Relaxed structures from a DFT study of SiCl2CH3 adsorbed on Si-terminated Mo3Si(110)

They can include metastable forms and reference structures, such as a clean host or a free molecule. Learned potentials proposed many of the starting structures, and made any amorphous part.

A slab (CCl2H3Mo48Si25), relaxed in rev-vdW-DF2 with the first 32 atoms held:
79
Lattice="11.9807 0 0 -3.9936 11.2955 0 0 0 25" pbc="T T F"
Si 5.99 0 6
Si 9.984 1.412 6
Si 1.997 2.824 6
Si 5.99 4.236 6
Si -1.997 5.648 6
Si 1.997 7.06 6
Si 5.99 8.472 6
Si -1.997 9.884 6
Mo 0.499 0.706 6.865
Mo 3.494 0.706 6.865
Mo -0.499 3.53 6.865
Mo 8.486 3.53 6.865
Mo 4.493 6.354 6.865
Mo 7.488 6.354 6.865
Mo 0.499 9.178 6.865
Mo 3.494 9.178 6.865
Mo 7.987 0.706 7.729
Mo 5.99 2.118 7.729
Mo 3.994 3.53 7.729
Mo 1.997 4.942 7.729
Mo 0 6.354 7.729
Mo -1.997 7.766 7.729
Mo 7.987 9.178 7.729
Mo 5.99 10.589 7.729
Mo 1.498 2.118 8.594
Mo 10.483 2.118 8.594
Mo 6.489 4.942 8.594
Mo 9.485 4.942 8.594
Mo 2.496 7.766 8.594
Mo 5.491 7.766 8.594
Mo -1.498 10.589 8.594
Mo 1.498 10.589 8.594
Si 0 0.019 9.444
Si 3.992 1.41 9.449
Si 8.004 2.848 9.431
Si -0.003 4.221 9.436
Si 4.011 5.654 9.444
Si 7.974 7.052 9.436
Si 0.004 8.478 9.423
Si 3.993 9.882 9.449
Mo 9.405 0.641 10.332
Mo 6.552 0.795 10.264
Mo 5.456 3.433 10.332
Mo 2.583 3.597 10.327
Mo 1.444 6.262 10.316
Mo -1.435 6.443 10.317
Mo -2.565 9.096 10.316
Mo 6.523 9.282 10.327
Mo 1.994 9.157 11.139
Mo -0.019 10.58 11.139
Mo 1.997 0.71 11.169
Mo 0.008 2.129 11.161
Mo 9.994 3.545 11.16
Mo 7.997 4.957 11.16
Mo 5.998 6.365 11.161
Mo 3.997 7.768 11.17
Mo 0.463 4.882 12.111
Mo 3.568 5.014 12.106
Mo 8.441 7.712 12.111
Mo -0.452 7.832 12.097
Mo 7.531 10.684 12.106
Mo 4.443 2.014 12.205
Mo 7.557 2.216 12.19
Mo 4.411 10.509 12.206
Si 6.012 0.032 12.539
Si 9.944 1.367 12.695
Si 2.052 2.902 12.699
Si 5.961 4.183 12.696
Si -1.948 5.718 12.69
Si 1.958 6.993 12.687
Si 6.046 8.551 12.699
Si -2.047 9.825 12.687
Si 7.201 1.716 14.581
Cl 4.99 1.643 14.981
Cl 3.88 10.902 14.98
C 7.794 2.556 16.149
H 7.448 3.601 16.148
H 8.894 2.55 16.166
H 7.418 2.052 17.05

A slab (CCl2H3Mo48Si25), relaxed in rev-vdW-DF2 with the first 32 atoms held:
79
Lattice="11.9807 0 0 -3.9936 11.2955 0 0 0 25" pbc="T T F"
Si 5.99 0 6
Si 9.984 1.412 6
Si 1.997 2.824 6
Si 5.99 4.236 6
Si -1.997 5.648 6
Si 1.997 7.06 6
Si 5.99 8.472 6
Si -1.997 9.884 6
Mo 0.499 0.706 6.865
Mo 3.494 0.706 6.865
Mo -0.499 3.53 6.865
Mo 8.486 3.53 6.865
Mo 4.493 6.354 6.865
Mo 7.488 6.354 6.865
Mo 0.499 9.178 6.865
Mo 3.494 9.178 6.865
Mo 7.987 0.706 7.729
Mo 5.99 2.118 7.729
Mo 3.994 3.53 7.729
Mo 1.997 4.942 7.729
Mo 0 6.354 7.729
Mo -1.997 7.766 7.729
Mo 7.987 9.178 7.729
Mo 5.99 10.589 7.729
Mo 1.498 2.118 8.594
Mo 10.483 2.118 8.594
Mo 6.489 4.942 8.594
Mo 9.485 4.942 8.594
Mo 2.496 7.766 8.594
Mo 5.491 7.766 8.594
Mo -1.498 10.589 8.594
Mo 1.498 10.589 8.594
Si 0.011 0.009 9.433
Si 3.988 1.404 9.446
Si 7.987 2.838 9.44
Si -0.004 4.226 9.436
Si 4.003 5.655 9.44
Si 7.98 7.051 9.43
Si 0.016 8.482 9.444
Si 3.978 9.872 9.442
Mo 9.418 0.62 10.312
Mo 6.521 0.804 10.323
Mo 5.41 3.453 10.321
Mo 2.574 3.597 10.299
Mo 1.468 6.258 10.32
Mo -1.431 6.442 10.316
Mo -2.551 9.094 10.318
Mo 6.55 9.265 10.317
Mo -0.011 2.106 11.143
Mo 7.996 4.955 11.147
Mo 2.002 0.706 11.166
Mo 9.981 3.531 11.154
Mo 5.993 6.363 11.152
Mo 3.998 7.768 11.169
Mo 1.997 9.17 11.168
Mo 0.001 10.589 11.175
Mo 7.537 2.206 12.093
Mo 0.434 4.866 12.076
Mo 8.444 7.704 12.104
Mo -0.442 7.821 12.114
Mo 4.453 10.536 12.113
Mo 7.534 10.655 12.1
Mo 4.408 2.017 12.219
Mo 3.596 5.027 12.232
Si 1.999 2.915 12.63
Si 6.053 0.062 12.69
Si 9.935 1.352 12.682
Si 5.983 4.193 12.662
Si -1.954 5.713 12.687
Si 1.964 6.971 12.713
Si 6.036 8.534 12.691
Si -2.038 9.816 12.691
Si 3.707 4.464 14.682
Cl 4.265 2.258 14.842
H 1.432 3.964 15.593
Cl 5.332 5.312 15.754
C 2.313 4.521 15.944
H 2.023 5.575 16.084
H 2.642 4.112 16.909

A slab (CCl2H3Mo48Si25), relaxed in rev-vdW-DF2 with the first 32 atoms held:
79
Lattice="11.9807 0 0 -3.9936 11.2955 0 0 0 25" pbc="T T F"
Si 5.99 0 6
Si 9.984 1.412 6
Si 1.997 2.824 6
Si 5.99 4.236 6
Si -1.997 5.648 6
Si 1.997 7.06 6
Si 5.99 8.472 6
Si -1.997 9.884 6
Mo 0.499 0.706 6.865
Mo 3.494 0.706 6.865
Mo -0.499 3.53 6.865
Mo 8.486 3.53 6.865
Mo 4.493 6.354 6.865
Mo 7.488 6.354 6.865
Mo 0.499 9.178 6.865
Mo 3.494 9.178 6.865
Mo 7.987 0.706 7.729
Mo 5.99 2.118 7.729
Mo 3.994 3.53 7.729
Mo 1.997 4.942 7.729
Mo 0 6.354 7.729
Mo -1.997 7.766 7.729
Mo 7.987 9.178 7.729
Mo 5.99 10.589 7.729
Mo 1.498 2.118 8.594
Mo 10.483 2.118 8.594
Mo 6.489 4.942 8.594
Mo 9.485 4.942 8.594
Mo 2.496 7.766 8.594
Mo 5.491 7.766 8.594
Mo -1.498 10.589 8.594
Mo 1.498 10.589 8.594
Si 0.011 0.009 9.433
Si 3.988 1.404 9.445
Si 7.987 2.838 9.44
Si -0.004 4.226 9.436
Si 4.003 5.655 9.44
Si 7.98 7.051 9.43
Si 0.016 8.482 9.444
Si 3.978 9.872 9.442
Mo 9.418 0.62 10.312
Mo 6.521 0.804 10.323
Mo 5.41 3.452 10.321
Mo 2.574 3.597 10.299
Mo 1.469 6.258 10.32
Mo -1.431 6.442 10.316
Mo -2.551 9.094 10.318
Mo 6.55 9.265 10.317
Mo -0.011 2.106 11.143
Mo 7.995 4.955 11.147
Mo 2.002 0.706 11.166
Mo 9.981 3.531 11.154
Mo 5.993 6.363 11.152
Mo 3.998 7.768 11.169
Mo 1.997 9.17 11.168
Mo 0.001 10.589 11.175
Mo 7.538 2.206 12.093
Mo 0.435 4.866 12.076
Mo 8.444 7.704 12.105
Mo -0.442 7.821 12.115
Mo 4.453 10.536 12.114
Mo 7.534 10.655 12.1
Mo 4.408 2.016 12.219
Mo 3.596 5.027 12.233
Si 1.999 2.914 12.63
Si 6.054 0.062 12.69
Si 9.935 1.351 12.682
Si 5.983 4.192 12.662
Si -1.954 5.713 12.687
Si 1.964 6.971 12.713
Si 6.036 8.534 12.691
Si -2.038 9.816 12.691
Si 3.699 4.46 14.681
Cl 4.266 2.256 14.841
H 1.422 3.955 15.581
Cl 5.318 5.31 15.762
C 2.3 4.512 15.937
H 2.009 5.564 16.084
H 2.625 4.098 16.903

A slab (CCl2H3Mo48Si25), relaxed in rev-vdW-DF2 with the first 32 atoms held:
79
Lattice="11.9807 0 0 -3.9936 11.2955 0 0 0 25" pbc="T T F"
Si 5.99 0 6
Si 9.984 1.412 6
Si 1.997 2.824 6
Si 5.99 4.236 6
Si -1.997 5.648 6
Si 1.997 7.06 6
Si 5.99 8.472 6
Si -1.997 9.884 6
Mo 0.499 0.706 6.865
Mo 3.494 0.706 6.865
Mo -0.499 3.53 6.865
Mo 8.486 3.53 6.865
Mo 4.493 6.354 6.865
Mo 7.488 6.354 6.865
Mo 0.499 9.178 6.865
Mo 3.494 9.178 6.865
Mo 7.987 0.706 7.729
Mo 5.99 2.118 7.729
Mo 3.994 3.53 7.729
Mo 1.997 4.942 7.729
Mo 0 6.354 7.729
Mo -1.997 7.766 7.729
Mo 7.987 9.178 7.729
Mo 5.99 10.589 7.729
Mo 1.498 2.118 8.594
Mo 10.483 2.118 8.594
Mo 6.489 4.942 8.594
Mo 9.485 4.942 8.594
Mo 2.496 7.766 8.594
Mo 5.491 7.766 8.594
Mo -1.498 10.589 8.594
Mo 1.498 10.589 8.594
Si 0.006 0.012 9.431
Si 3.987 1.406 9.438
Si 7.991 2.843 9.444
Si -0.005 4.23 9.444
Si 3.999 5.662 9.439
Si 7.982 7.041 9.442
Si 0.014 8.475 9.44
Si 3.987 9.874 9.43
Mo 9.424 0.626 10.317
Mo 6.549 0.799 10.316
Mo 5.411 3.471 10.321
Mo 2.535 3.627 10.292
Mo 1.454 6.25 10.326
Mo -1.414 6.416 10.324
Mo -2.554 9.086 10.312
Mo 6.553 9.264 10.318
Mo 1.991 0.692 11.143
Mo 2.007 9.192 11.147
Mo -0.003 2.122 11.162
Mo 9.983 3.531 11.174
Mo 7.982 4.94 11.168
Mo 5.992 6.359 11.171
Mo 4.004 7.773 11.155
Mo 0.002 10.587 11.155
Mo 4.443 2.035 12.087
Mo 7.521 2.193 12.113
Mo 8.451 7.711 12.114
Mo -0.432 7.843 12.092
Mo 4.451 10.53 12.105
Mo 7.536 10.657 12.098
Mo 0.431 4.819 12.225
Mo 3.54 5.053 12.233
Si 2.074 2.853 12.617
Si 6.041 0.064 12.685
Si 9.934 1.352 12.689
Si 5.918 4.176 12.715
Si -1.959 5.728 12.692
Si 1.957 7.032 12.662
Si 6.038 8.539 12.691
Si -2.036 9.818 12.683
Si 2.987 4.913 14.681
Cl 0.719 4.761 14.845
H 2.908 7.219 15.629
Cl 3.506 3.136 15.729
C 3.324 6.254 15.956
H 4.416 6.365 16.057
H 2.904 5.989 16.936

A slab (CCl2H3Mo48Si25), relaxed in rev-vdW-DF2 with the first 32 atoms held:
79
Lattice="11.9807 0 0 -3.9936 11.2955 0 0 0 25" pbc="T T F"
Si 5.99 0 6
Si 9.984 1.412 6
Si 1.997 2.824 6
Si 5.99 4.236 6
Si -1.997 5.648 6
Si 1.997 7.06 6
Si 5.99 8.472 6
Si -1.997 9.884 6
Mo 0.499 0.706 6.865
Mo 3.494 0.706 6.865
Mo -0.499 3.53 6.865
Mo 8.486 3.53 6.865
Mo 4.493 6.354 6.865
Mo 7.488 6.354 6.865
Mo 0.499 9.178 6.865
Mo 3.494 9.178 6.865
Mo 7.987 0.706 7.729
Mo 5.99 2.118 7.729
Mo 3.994 3.53 7.729
Mo 1.997 4.942 7.729
Mo 0 6.354 7.729
Mo -1.997 7.766 7.729
Mo 7.987 9.178 7.729
Mo 5.99 10.589 7.729
Mo 1.498 2.118 8.594
Mo 10.483 2.118 8.594
Mo 6.489 4.942 8.594
Mo 9.485 4.942 8.594
Mo 2.496 7.766 8.594
Mo 5.491 7.766 8.594
Mo -1.498 10.589 8.594
Mo 1.498 10.589 8.594
Si 0.011 0.004 9.45
Si 3.986 1.404 9.431
Si 7.996 2.837 9.436
Si -0.006 4.222 9.433
Si 4.005 5.658 9.431
Si 0.003 8.49 9.435
Si 3.985 9.872 9.435
Si 7.987 7.065 9.454
Mo 9.434 0.618 10.313
Mo 6.546 0.796 10.317
Mo 5.433 3.449 10.321
Mo 2.558 3.611 10.32
Mo 1.444 6.261 10.313
Mo -1.443 6.431 10.3
Mo 6.546 9.262 10.318
Mo -2.568 9.101 10.364
Mo 3.992 7.758 11.148
Mo 0.023 10.611 11.145
Mo 2.005 0.724 11.156
Mo 0.004 2.125 11.158
Mo 9.983 3.534 11.15
Mo 7.986 4.942 11.168
Mo 5.989 6.351 11.166
Mo 2.002 9.178 11.151
Mo -0.422 7.821 12.046
Mo 4.446 2.053 12.106
Mo 7.521 2.185 12.108
Mo 0.462 4.877 12.105
Mo 3.543 5.006 12.101
Mo 4.432 10.518 12.086
Mo 7.533 10.704 12.148
Mo 8.385 7.637 12.155
Si 6.041 0.066 12.691
Si 9.91 1.37 12.664
Si 2.041 2.888 12.695
Si 5.943 4.174 12.694
Si -1.925 5.707 12.669
Si 1.958 6.994 12.684
Si 6.01 8.559 12.673
Si -1.935 9.863 12.697
Si -2.608 9.643 14.889
Cl 8.458 7.723 15.044
Cl 7.723 10.99 14.951
C -1.605 9.872 16.443
H -1.167 10.881 16.447
H -0.789 9.134 16.464
H -2.228 9.745 17.34
